Relaxed surfaces of CsAs2Ru8Al8Ti6Os8 (P4/mmm)

Miller indices refer to the conventional cell with roughly a = 4.3 Å, c = 28.3 Å. A slab's termination, or an adsorbate's site, needn't be the most stable one. Unless it was free, the lattice is the bulk crystal's, which may come from another functional.

A (001) slab (16 Al, 4 As, 2 Cs, 16 Os, 16 Ru and 12 Ti atoms), relaxed in r2SCAN:
66
Lattice="6.0589 0 0 0 6.0589 0 0 0 44.5245" pbc="T T F"
Cs 0 0 8.557
As 3.029 0 10.527
As 0 3.029 10.527
Ru 1.536 1.536 11.68
Ru 4.523 1.536 11.68
Ru 1.536 4.523 11.68
Ru 4.523 4.523 11.68
Al 0 0 13.049
Al 3.029 3.029 13.103
Al 3.029 0 13.267
Al 0 3.029 13.267
Ru 1.51 1.51 14.622
Ru 4.549 1.51 14.622
Ru 1.51 4.549 14.622
Ru 4.549 4.549 14.622
Ti 0 0 16.108
Al 3.029 0 16.138
Al 0 3.029 16.138
Ti 3.029 3.029 16.111
Os 1.515 1.515 17.657
Os 4.544 1.515 17.657
Os 1.515 4.544 17.657
Os 4.544 4.544 17.657
Al 0 0 19.185
Ti 3.029 0 19.152
Ti 0 3.029 19.152
Al 3.029 3.029 19.187
Os 1.514 1.514 20.729
Os 4.545 1.514 20.729
Os 1.514 4.545 20.729
Os 4.545 4.545 20.729
Ti 0 0 22.263
Ti 3.029 0 22.262
Ti 0 3.029 22.262
Ti 3.029 3.029 22.261
Os 1.515 1.515 23.795
Os 4.544 1.515 23.795
Os 1.515 4.544 23.795
Os 4.544 4.544 23.795
Al 0 0 25.337
Al 3.029 3.029 25.339
Ti 3.029 0 25.373
Ti 0 3.029 25.373
Os 1.514 1.514 26.867
Os 4.544 1.514 26.867
Os 1.514 4.544 26.867
Os 4.544 4.544 26.867
Ti 0 0 28.414
Al 3.029 0 28.387
Al 0 3.029 28.387
Ti 3.029 3.029 28.417
Ru 1.52 1.52 29.902
Ru 4.539 1.52 29.902
Ru 1.52 4.539 29.902
Ru 4.539 4.539 29.902
Al 3.029 0 31.257
Al 0 3.029 31.257
Al 0 0 31.421
Al 3.029 3.029 31.475
Ru 1.493 1.493 32.844
Ru 4.566 1.493 32.844
Ru 1.493 4.566 32.844
Ru 4.566 4.566 32.844
As 3.029 0 33.998
As 0 3.029 33.998
Cs 3.029 3.029 35.968

A (101) slab (24 Al, 6 As, 3 Cs, 24 Os, 24 Ru and 18 Ti atoms), relaxed in r2SCAN with the first 45 atoms held:
99
Lattice="4.2843 0 0 0 28.4688 0 0 0 30.3272" pbc="T T F"
As 2.142 1.346 12.426
Al 0 16.308 12.536
Ru 0 2.482 12.598
Al 2.142 4.052 12.838
Os 2.142 17.82 12.767
Ru 0 5.391 13.041
Ti 0 19.353 13
Ru 2.142 20.821 13.223
Al 2.142 6.888 13.269
Os 0 8.392 13.498
Al 0 22.349 13.456
Ti 2.142 9.87 13.723
Ru 2.142 23.731 13.666
Os 0 11.429 13.96
Ti 2.142 12.945 14.191
Cs 0 27.179 14.191
Os 0 14.461 14.422
Ru 2.142 2.159 14.716
Ti 2.142 16.02 14.659
Al 0 3.541 14.926
Os 0 17.498 14.884
Al 2.142 19.001 15.113
Ru 2.142 5.069 15.159
Ru 0 20.498 15.341
Ti 0 6.537 15.383
Al 2.142 21.837 15.545
Os 2.142 8.07 15.616
Al 0 9.582 15.846
Ru 0 23.408 15.784
As 2.142 24.544 15.957
Os 2.142 11.107 16.078
Ti 0 12.623 16.309
Os 2.142 14.138 16.54
As 2.142 0.701 16.661
Ru 0 1.837 16.834
Al 0 15.663 16.772
Os 2.142 17.176 17.002
Al 2.142 3.408 17.073
Ti 0 18.708 17.235
Ru 0 4.747 17.277
Al 2.142 6.244 17.505
Ru 2.142 20.176 17.459
Os 0 7.747 17.734
Al 0 21.704 17.691
Ru 2.142 23.086 17.902
As 2.142 2.38 8.097
Ru 0 3.39 8.538
Al 2.142 4.897 8.55
Ru 0 6.184 8.839
Al 2.142 7.607 9.02
Os 0 9.001 9.339
Ti 2.142 10.514 9.525
Os 0 12.112 9.755
Cs 0 27.993 9.774
Ti 2.142 13.613 9.905
Os 0 15.089 10.206
Ru 2.142 2.876 10.485
Ti 2.142 16.691 10.47
Os 0 18.196 10.73
Al 0 4.259 10.799
Ru 2.142 5.766 10.934
Al 2.142 19.641 10.856
Ru 0 21.064 11.091
Ti 0 7.212 11.171
Al 2.142 22.402 11.235
Os 2.142 8.763 11.395
As 2.142 24.98 11.541
Al 0 10.242 11.628
Ru 0 23.893 11.612
Os 2.142 11.778 11.819
Ti 0 13.282 12.037
Os 2.142 14.787 12.276
Ti 2.142 9.234 17.957
Os 0 10.796 18.226
Ti 2.142 12.28 18.463
Os 0 13.768 18.679
Cs 0 26.536 18.702
Ru 2.142 1.724 18.834
Ti 2.142 15.334 18.883
Os 0 16.808 19.115
Al 0 2.979 19.151
Al 2.142 18.299 19.324
Ru 2.142 4.477 19.357
Ti 0 5.977 19.546
Ru 0 19.757 19.558
Al 2.142 21.129 19.728
Os 2.142 7.532 19.819
Ru 0 22.668 20.025
Al 0 8.938 20.146
As 2.142 23.799 20.235
Os 2.142 10.387 20.261
Ti 0 11.948 20.61
Os 2.142 13.543 20.747
Al 0 14.951 21.071
Os 2.142 16.382 21.172
Ti 0 17.927 21.383
Ru 2.142 19.417 21.606
Al 0 20.878 21.869
Ru 2.142 22.146 21.967

A (100) slab (24 Al, 6 As, 3 Cs, 24 Os, 24 Ru and 18 Ti atoms), relaxed in r2SCAN with the first 33 atoms held:
99
Lattice="4.2843 0 0 0 28.1445 0 0 0 27.0907" pbc="T T F"
As 2.142 2.34 12.474
Ru 0 3.488 12.474
Al 2.142 5.077 12.474
Ru 0 6.432 12.474
Al 2.142 7.946 12.474
Os 0 9.467 12.474
Ti 2.142 10.962 12.474
Os 0 12.539 12.474
Ti 2.142 14.072 12.474
Os 0 15.606 12.474
Ti 2.142 17.183 12.474
Os 0 18.678 12.474
Al 2.142 20.199 12.474
Ru 0 21.713 12.474
Al 2.142 23.067 12.474
Ru 0 24.656 12.474
As 2.142 25.805 12.474
Cs 0 0 14.616
Ru 2.142 3.488 14.616
Al 0 4.886 14.616
Ru 2.142 6.432 14.616
Ti 0 7.917 14.616
Os 2.142 9.467 14.616
Al 0 10.997 14.616
Os 2.142 12.539 14.616
Ti 0 14.072 14.616
Os 2.142 15.606 14.616
Al 0 17.148 14.616
Os 2.142 18.678 14.616
Ti 0 20.228 14.616
Ru 2.142 21.713 14.616
Al 0 23.259 14.616
Ru 2.142 24.656 14.616
As 2.142 2.737 8.028
As 2.142 25.408 8.028
Al 2.142 5.283 8.096
Ti 2.142 14.072 8.135
Al 2.142 22.862 8.096
Ru 0 6.591 8.198
Al 2.142 8.02 8.164
Ti 2.142 10.962 8.225
Os 0 12.571 8.213
Os 0 15.574 8.213
Ti 2.142 17.183 8.225
Al 2.142 20.124 8.164
Ru 0 21.554 8.198
Ru 0 3.797 8.318
Os 0 9.441 8.271
Os 0 18.704 8.271
Ru 0 24.347 8.318
Cs 0 0 9.91
Ru 2.142 3.564 10.323
Ru 2.142 6.483 10.333
Os 2.142 9.515 10.339
Al 0 11.01 10.349
Os 2.142 12.555 10.305
Ti 0 14.072 10.296
Os 2.142 15.59 10.305
Al 0 17.134 10.349
Os 2.142 18.63 10.339
Ru 2.142 21.661 10.333
Ru 2.142 24.58 10.323
Al 0 4.975 10.432
Ti 0 7.95 10.353
Ti 0 20.194 10.353
Al 0 23.169 10.432
Al 2.142 5.128 16.71
Al 2.142 7.989 16.744
Al 2.142 20.155 16.744
Al 2.142 23.017 16.71
As 2.142 2.375 16.792
Ru 0 3.536 16.768
Ru 0 6.51 16.759
Os 0 9.499 16.759
Ti 2.142 10.991 16.753
Os 0 12.57 16.787
Ti 2.142 14.072 16.797
Os 0 15.574 16.787
Ti 2.142 17.153 16.753
Os 0 18.646 16.759
Ru 0 21.635 16.759
Ru 0 24.608 16.768
As 2.142 25.77 16.792
Ru 2.142 3.754 18.75
Ru 2.142 24.39 18.75
Ru 2.142 6.527 18.837
Ti 0 8.037 18.828
Ti 0 20.108 18.828
Ru 2.142 21.618 18.837
Al 0 5.028 18.871
Os 2.142 9.605 18.856
Os 2.142 12.479 18.864
Os 2.142 15.666 18.864
Os 2.142 18.539 18.856
Al 0 23.117 18.871
Cs 0 0 18.997
Al 0 11.035 18.973
Ti 0 14.072 18.972
Al 0 17.109 18.973

A (112) slab (32 Al, 8 As, 4 Cs, 32 Os, 32 Ru and 24 Ti atoms), relaxed in r2SCAN:
132
Lattice="6.0589 0 0 0 28.7893 0 0 0 27.8557" pbc="T T F"
Ti 0 7.607 8.297
Al 3.029 7.703 8.251
Os 1.569 15.787 8.497
Os 4.49 15.787 8.497
Al 0 22.962 8.778
Al 3.029 22.993 8.811
Ru 1.727 3.474 8.869
Ru 4.332 3.474 8.869
Al 0 10.804 8.892
Ti 3.029 10.756 8.869
Cs 3.029 28.123 9.05
As 0 25.651 9.142
Os 1.241 18.697 9.184
Os 4.818 18.697 9.184
Ru 1.582 5.938 9.294
Ru 4.477 5.938 9.294
Ti 0 13.969 9.348
Ti 3.029 13.944 9.382
Ru 1.481 21.183 9.624
Ru 4.578 21.183 9.624
As 0 1.909 9.686
Os 1.509 8.992 9.851
Os 4.55 8.992 9.851
Ti 3.029 16.896 10.166
Al 0 16.735 10.301
Ru 1.556 24.296 10.303
Ru 4.503 24.296 10.303
Os 1.528 12.02 10.488
Os 4.531 12.02 10.488
Al 0 4.365 10.603
Al 3.029 4.21 10.75
Al 3.029 19.656 10.977
Al 0 7.166 11.095
Ti 3.029 7.172 11.1
Ti 0 19.723 11.132
Os 1.528 14.939 11.274
Os 4.531 14.939 11.274
Al 3.029 22.405 11.443
Al 0 22.634 11.502
Ru 1.495 2.442 11.607
Ru 4.564 2.442 11.607
Ti 0 10.151 11.73
Al 3.029 10.188 11.733
As 3.029 25.225 12.035
Os 1.516 17.873 12.055
Os 4.543 17.873 12.055
Ru 1.498 5.404 12.293
Ru 4.561 5.404 12.293
Ti 0 13.138 12.416
Ti 3.029 13.137 12.418
Cs 0 27.529 12.376
Ru 1.527 20.857 12.709
Ru 4.532 20.857 12.709
As 3.029 1.021 12.873
Os 1.515 8.378 12.861
Os 4.544 8.378 12.861
Ti 0 16.102 13.185
Al 3.029 16.072 13.17
Ru 1.506 23.749 13.242
Ru 4.553 23.749 13.242
Al 0 3.487 13.385
Al 3.029 3.68 13.416
Os 1.513 11.344 13.57
Os 4.546 11.344 13.57
Ti 3.029 19.046 13.845
Al 0 19.024 13.865
Ti 0 6.556 14.01
Al 3.029 6.578 13.991
Os 1.516 14.257 14.285
Os 4.543 14.257 14.285
Al 0 21.922 14.44
Al 3.029 22.115 14.471
Ru 1.524 1.853 14.614
Ru 4.535 1.853 14.614
Al 0 9.53 14.685
Ti 3.029 9.5 14.67
Os 1.514 17.224 14.994
Os 4.545 17.224 14.994
As 0 24.58 14.983
Ru 1.502 4.744 15.147
Ru 4.556 4.744 15.147
Ti 0 12.464 15.438
Ti 3.029 12.463 15.44
Cs 3.029 26.861 15.479
Ru 1.531 20.198 15.563
Ru 4.528 20.198 15.563
As 0 0.376 15.821
Os 1.514 7.729 15.801
Os 4.545 7.729 15.801
Al 0 15.413 16.123
Ti 3.029 15.45 16.126
Ru 1.535 23.16 16.249
Ru 4.524 23.16 16.249
Al 3.029 2.968 16.353
Al 0 3.197 16.413
Os 1.501 10.662 16.581
Os 4.558 10.662 16.581
Ti 3.029 5.878 16.724
Ti 0 18.429 16.755
Al 3.029 18.435 16.761
Al 0 5.945 16.878
Al 0 21.391 17.106
Al 3.029 21.237 17.252
Os 1.501 13.582 17.368
Os 4.558 13.582 17.368
Ru 1.473 1.305 17.552
Ru 4.585 1.305 17.552
Al 3.029 8.866 17.555
Ti 0 8.706 17.69
Os 1.521 16.61 18.004
Os 4.538 16.61 18.004
Ru 1.549 4.418 18.231
Ru 4.51 4.418 18.231
As 3.029 23.693 18.17
Ti 3.029 11.632 18.507
Ti 0 11.658 18.474
Ru 1.447 19.663 18.562
Ru 4.611 19.663 18.562
Os 1.788 6.904 18.672
Os 4.271 6.904 18.672
As 3.029 28.74 18.714
Cs 0 26.268 18.806
Al 0 2.609 19.044
Ti 0 14.845 18.986
Al 3.029 14.797 18.964
Ru 1.302 22.128 18.986
Ru 4.757 22.128 18.986
Al 3.029 2.64 19.077
Os 1.461 9.814 19.358
Os 4.598 9.814 19.358
Al 0 17.898 19.604
Ti 3.029 17.995 19.559

A (201) slab (40 Al, 10 As, 5 Cs, 40 Os, 40 Ru and 30 Ti atoms), relaxed in r2SCAN with the first 62 atoms held:
165
Lattice="4.2843 0 0 0 56.4519 0 0 0 26.8823" pbc="T T F"
Al 0 16.773 11.45
Ti 2.142 45.034 11.452
Os 2.142 18.299 11.566
Os 0 46.525 11.566
Ti 0 19.844 11.684
Al 2.142 48.041 11.681
Ru 2.142 21.325 11.796
Ru 0 49.551 11.796
Al 0 22.866 11.914
Al 2.142 50.902 11.899
Ru 2.142 24.26 12.02
Ru 0 52.486 12.02
As 2.142 53.631 12.107
Cs 0 27.738 12.284
As 2.142 1.845 12.462
Ru 0 2.991 12.549
Ru 2.142 31.217 12.549
Al 2.142 4.575 12.67
Al 0 32.61 12.655
Ru 0 5.925 12.773
Ru 2.142 34.151 12.773
Al 2.142 7.435 12.887
Ti 0 35.632 12.885
Os 0 8.952 13.003
Os 2.142 37.178 13.003
Ti 2.142 10.442 13.116
Al 0 38.703 13.119
Os 0 12.015 13.236
Os 2.142 40.241 13.236
Ti 2.142 13.544 13.352
Ti 0 41.77 13.352
Os 0 15.073 13.469
Os 2.142 43.299 13.469
Ti 2.142 16.646 13.588
Al 0 44.837 13.586
Os 0 18.136 13.702
Os 2.142 46.362 13.702
Al 2.142 19.653 13.817
Ti 0 47.908 13.82
Ru 0 21.163 13.932
Ru 2.142 49.388 13.932
Al 2.142 22.513 14.035
Al 0 50.93 14.05
Ru 0 24.097 14.156
As 2.142 25.243 14.243
Ru 2.142 52.323 14.156
Cs 0 55.802 14.42
As 2.142 29.908 14.598
Ru 2.142 2.828 14.685
Ru 0 31.054 14.685
Al 0 4.222 14.791
Al 2.142 32.638 14.806
Ru 2.142 5.763 14.908
Ru 0 33.989 14.908
Ti 0 7.244 15.021
Al 2.142 35.499 15.023
Os 2.142 8.789 15.139
Os 0 37.015 15.139
Al 0 10.315 15.255
Ti 2.142 38.506 15.252
Os 2.142 11.852 15.372
Os 0 40.078 15.372
As 2.142 2.573 8.054
Al 2.142 5.109 8.324
Ru 0 3.617 8.43
Ru 2.142 31.842 8.416
Al 0 33.124 8.432
Ru 0 6.404 8.519
Al 2.142 7.839 8.596
Ru 2.142 34.594 8.581
Ti 0 36.096 8.693
Os 0 9.244 8.81
Os 2.142 37.654 8.785
Al 0 39.088 8.784
Ti 2.142 10.763 8.884
Os 0 12.376 8.996
Ti 2.142 13.887 9.031
Os 2.142 40.518 9.004
Ti 0 42.121 9.019
Os 0 15.384 9.221
Os 2.142 43.705 9.252
Al 0 45.159 9.253
Ti 2.142 17.002 9.358
Os 0 18.52 9.506
Al 2.142 19.955 9.518
Os 2.142 46.586 9.468
Ru 0 21.388 9.642
Ti 0 48.159 9.623
Al 2.142 22.713 9.671
Ru 2.142 49.667 9.699
As 2.142 25.281 9.804
Al 0 51.175 9.8
Cs 0 56.221 9.824
Ru 0 24.211 9.942
Ru 2.142 52.46 10.015
As 2.142 30.34 10.278
Ru 2.142 3.22 10.408
Ru 0 31.482 10.395
Al 0 4.625 10.629
Ru 2.142 6.14 10.644
Al 2.142 33.026 10.582
Ru 0 34.408 10.659
Ti 0 7.598 10.768
Al 2.142 35.88 10.769
Os 2.142 9.164 10.886
Os 0 37.383 10.876
Al 0 10.654 11
Ti 2.142 38.873 10.985
Os 2.142 12.203 11.077
Os 0 40.45 11.079
Ti 0 13.717 11.177
Ti 2.142 41.953 11.18
Os 2.142 15.236 11.305
Os 0 43.449 11.309
Ti 0 13.371 15.523
Ti 2.142 41.588 15.522
Os 2.142 14.885 15.624
Os 0 43.09 15.623
Al 0 16.434 15.705
Ti 2.142 44.673 15.722
Os 2.142 17.923 15.818
Os 0 46.166 15.828
Ti 0 19.49 15.937
Al 2.142 47.674 15.939
Ru 2.142 20.948 16.061
Al 0 22.462 16.077
Ru 0 49.147 16.053
Al 2.142 50.532 16.117
Ru 2.142 23.869 16.298
Ru 0 52.104 16.308
As 2.142 53.264 16.406
Ru 0 2.825 16.746
Ru 2.142 31.079 16.691
As 2.142 1.736 16.902
Cs 0 27.317 16.868
Al 0 32.366 16.904
Al 2.142 4.336 17.009
Ru 2.142 33.872 17.005
Ru 0 5.68 17.057
Ti 0 35.381 17.082
Al 2.142 7.118 17.184
Os 0 8.562 17.198
Os 2.142 36.953 17.238
Ti 2.142 10.083 17.337
Al 0 38.384 17.447
Os 2.142 39.839 17.446
Os 0 11.703 17.473
Ti 2.142 13.198 17.663
Os 0 14.71 17.705
Ti 0 41.421 17.674
Os 2.142 43.024 17.695
Ti 2.142 16.322 17.82
Os 0 17.843 17.895
Al 0 44.46 17.917
Os 2.142 45.899 17.917
Ti 0 47.467 18.007
Al 2.142 19.247 18.109
Ru 2.142 48.972 18.135
Ru 0 20.683 18.187
Ru 0 23.472 18.275
Al 0 50.459 18.278
Ru 2.142 51.75 18.262
Al 2.142 21.977 18.38
Cs 0 55.424 18.645
As 2.142 24.512 18.652

A (201) slab (40 Al, 10 As, 5 Cs, 40 Os, 40 Ru and 30 Ti atoms), relaxed in r2SCAN with the first 68 atoms held:
165
Lattice="4.2843 0 0 0 56.4519 0 0 0 28.7535" pbc="T T F"
As 2.142 53.631 12.107
Cs 0 27.738 12.284
As 2.142 1.845 12.462
Ru 0 2.991 12.549
Ru 2.142 31.217 12.549
Al 2.142 4.575 12.67
Al 0 32.61 12.655
Ru 0 5.925 12.773
Ru 2.142 34.151 12.773
Al 2.142 7.435 12.887
Ti 0 35.632 12.885
Os 0 8.952 13.003
Os 2.142 37.178 13.003
Ti 2.142 10.442 13.116
Al 0 38.703 13.119
Os 0 12.015 13.236
Os 2.142 40.241 13.236
Ti 2.142 13.544 13.352
Ti 0 41.77 13.352
Os 0 15.073 13.469
Os 2.142 43.299 13.469
Ti 2.142 16.646 13.588
Al 0 44.837 13.586
Os 0 18.136 13.702
Os 2.142 46.362 13.702
Al 2.142 19.653 13.817
Ti 0 47.908 13.82
Ru 0 21.163 13.932
Ru 2.142 49.388 13.932
Al 2.142 22.513 14.035
Al 0 50.93 14.05
Ru 0 24.097 14.156
As 2.142 25.243 14.243
Ru 2.142 52.323 14.156
Cs 0 55.802 14.42
As 2.142 29.908 14.598
Ru 2.142 2.828 14.685
Ru 0 31.054 14.685
Al 0 4.222 14.791
Al 2.142 32.638 14.806
Ru 2.142 5.763 14.908
Ru 0 33.989 14.908
Ti 0 7.244 15.021
Al 2.142 35.499 15.023
Os 2.142 8.789 15.139
Os 0 37.015 15.139
Al 0 10.315 15.255
Ti 2.142 38.506 15.252
Os 2.142 11.852 15.372
Os 0 40.078 15.372
Ti 0 13.381 15.488
Ti 2.142 41.607 15.488
Os 2.142 14.91 15.605
Os 0 43.136 15.605
Al 0 16.448 15.722
Ti 2.142 44.709 15.724
Os 2.142 17.974 15.838
Os 0 46.199 15.838
Ti 0 19.519 15.955
Al 2.142 47.716 15.953
Ru 2.142 21 16.068
Ru 0 49.226 16.068
Al 0 22.541 16.186
Al 2.142 50.576 16.171
Ru 2.142 23.935 16.292
Ru 0 52.161 16.292
As 2.142 53.306 16.379
Cs 0 27.413 16.556
As 2.142 2.552 8.068
Al 2.142 5.096 8.327
Ru 0 3.594 8.43
Ru 0 6.401 8.524
Al 2.142 7.831 8.597
Os 0 9.242 8.809
Ti 2.142 10.763 8.88
Os 0 12.37 8.989
Ti 2.142 13.873 9.026
Os 0 15.364 9.217
Ti 2.142 16.969 9.352
Os 0 18.484 9.513
Al 2.142 19.909 9.516
Ru 0 21.334 9.658
Al 2.142 22.651 9.656
As 2.142 25.202 9.8
Ru 0 24.118 9.994
Cs 0 56.272 9.97
As 2.142 30.528 10.211
Ru 2.142 3.226 10.412
Ru 0 31.569 10.495
Al 2.142 33.087 10.47
Al 0 4.627 10.622
Ru 2.142 6.138 10.642
Ru 0 34.412 10.647
Al 2.142 35.858 10.735
Ti 0 7.598 10.771
Os 2.142 9.161 10.878
Os 0 37.28 10.946
Al 0 10.651 11
Ti 2.142 38.815 11.021
Os 2.142 12.195 11.074
Ti 0 13.709 11.181
Os 0 40.434 11.16
Ti 2.142 41.939 11.19
Os 2.142 15.222 11.305
Os 0 43.43 11.39
Al 0 16.759 11.465
Ti 2.142 45.06 11.499
Os 2.142 18.251 11.57
Ti 0 19.811 11.701
Os 0 46.593 11.655
Al 2.142 48.056 11.675
Ru 2.142 21.276 11.793
Ru 0 49.523 11.806
Al 2.142 50.92 11.883
Al 0 22.77 12.004
Ru 2.142 24.186 12.008
Ru 0 52.446 12.139
Ru 2.142 31.084 16.699
As 2.142 1.553 16.768
Ru 0 2.712 16.833
Al 2.142 4.304 16.896
Al 0 32.374 16.894
Ru 2.142 33.869 17
Ru 0 5.678 17.052
Al 2.142 7.154 17.147
Ti 0 35.386 17.086
Os 2.142 36.966 17.23
Os 0 8.657 17.277
Ti 2.142 10.145 17.385
Os 2.142 39.859 17.426
Os 0 11.717 17.539
Al 0 38.398 17.45
Ti 2.142 13.212 17.662
Ti 0 41.443 17.662
Os 2.142 43.041 17.668
Os 0 14.71 17.767
Ti 2.142 16.285 17.852
Al 0 44.483 17.916
Os 2.142 45.932 17.91
Os 0 17.771 17.972
Ti 0 47.518 18.01
Al 2.142 19.274 18.069
Ru 0 20.745 18.192
Ru 2.142 49.028 18.157
Al 2.142 22.126 18.26
Al 0 50.526 18.287
Ru 2.142 51.831 18.27
Ru 0 23.686 18.43
As 2.142 24.831 18.556
Ru 2.142 2.779 18.826
Cs 0 55.485 18.804
Al 0 4.038 19.044
Ru 2.142 5.536 19.125
Ti 0 7.042 19.23
Os 2.142 8.603 19.376
Al 0 10.02 19.602
Os 2.142 11.465 19.602
Ti 0 13.046 19.831
Os 2.142 14.643 19.847
Al 0 16.07 20.064
Os 2.142 17.504 20.057
Ti 0 19.061 20.148
Ru 2.142 20.563 20.261
Al 0 22.043 20.408
Ru 2.142 23.315 20.41

A (102) slab (24 Al, 6 As, 3 Cs, 24 Os, 24 Ru and 18 Ti atoms), relaxed in r2SCAN with the first 65 atoms held:
99
Lattice="4.2843 0 0 0 29.42 0 0 0 33.1261" pbc="T T F"
Ti 2.142 15.814 12.513
Ru 0 1.465 12.623
Al 0 9.272 12.761
Os 0 17.244 12.949
Al 2.142 2.985 13.086
Os 2.142 10.747 13.21
Al 2.142 18.699 13.391
Ru 0 4.281 13.48
Ti 0 12.214 13.656
Cs 0 26.924 13.656
Ru 0 20.148 13.833
Al 2.142 5.73 13.921
Os 2.142 13.681 14.103
Al 2.142 21.443 14.227
Os 0 7.185 14.364
Al 0 15.157 14.552
Ru 2.142 0.842 14.672
Ru 0 22.963 14.69
Ti 2.142 8.615 14.8
Os 2.142 16.62 14.998
As 2.142 24.062 15.024
Al 0 2.179 15.079
Os 0 10.124 15.259
Ti 0 18.103 15.449
Ru 2.142 3.657 15.53
Ti 2.142 11.59 15.706
Ru 2.142 19.524 15.882
Ti 0 5.078 15.962
Os 0 13.057 16.152
Al 0 21.002 16.332
Os 2.142 6.561 16.414
As 2.142 28.539 16.387
Ti 2.142 14.566 16.612
Ru 0 0.218 16.722
Ru 2.142 22.339 16.739
Al 0 8.024 16.859
Os 0 15.996 17.047
Al 2.142 1.738 17.184
Os 2.142 9.5 17.308
Al 2.142 17.451 17.49
Ru 0 3.033 17.579
Ti 0 10.967 17.755
Cs 0 25.677 17.755
Ru 0 18.9 17.931
Al 2.142 4.482 18.02
Os 2.142 12.433 18.202
Al 2.142 20.196 18.326
Os 0 5.937 18.463
Al 0 13.909 18.651
Ru 0 21.715 18.788
Ru 2.142 29.014 18.771
Ti 2.142 7.367 18.898
Os 2.142 15.372 19.096
As 2.142 22.815 19.123
Al 0 0.931 19.178
Os 0 8.876 19.358
Ti 0 16.855 19.548
Ru 2.142 2.409 19.628
Ti 2.142 10.343 19.804
Ru 2.142 18.276 19.98
Ti 0 3.83 20.061
Os 0 11.81 20.251
Al 0 19.755 20.431
Os 2.142 5.313 20.512
Ti 2.142 13.318 20.71
As 2.142 2.143 8.092
Ru 0 3.053 8.718
Al 2.142 4.528 8.934
Cs 0 28.85 9.258
Ru 0 5.723 9.44
Al 2.142 7.091 9.811
Os 0 8.4 10.328
Ru 2.142 2.206 10.556
Ti 2.142 9.867 10.74
Al 0 3.491 11.103
Os 0 11.4 11.213
Ru 2.142 4.971 11.441
Ti 2.142 12.855 11.583
Ti 0 6.357 11.896
Os 0 14.263 12.078
As 2.142 0.381 12.225
Os 2.142 7.855 12.335
Ru 2.142 21.09 20.838
Al 0 6.731 20.999
Os 0 14.724 21.141
Os 2.142 8.18 21.315
Al 2.142 16.165 21.562
Ti 0 9.686 21.867
Ru 0 17.572 21.999
Os 2.142 11.243 22.257
Al 2.142 18.904 22.369
Al 0 12.593 22.796
Ru 0 20.38 22.866
Os 2.142 14.004 23.121
As 2.142 21.465 23.238
Ti 0 15.505 23.548
Ru 2.142 16.949 23.982
Al 0 18.361 24.437
Ru 2.142 19.599 24.735
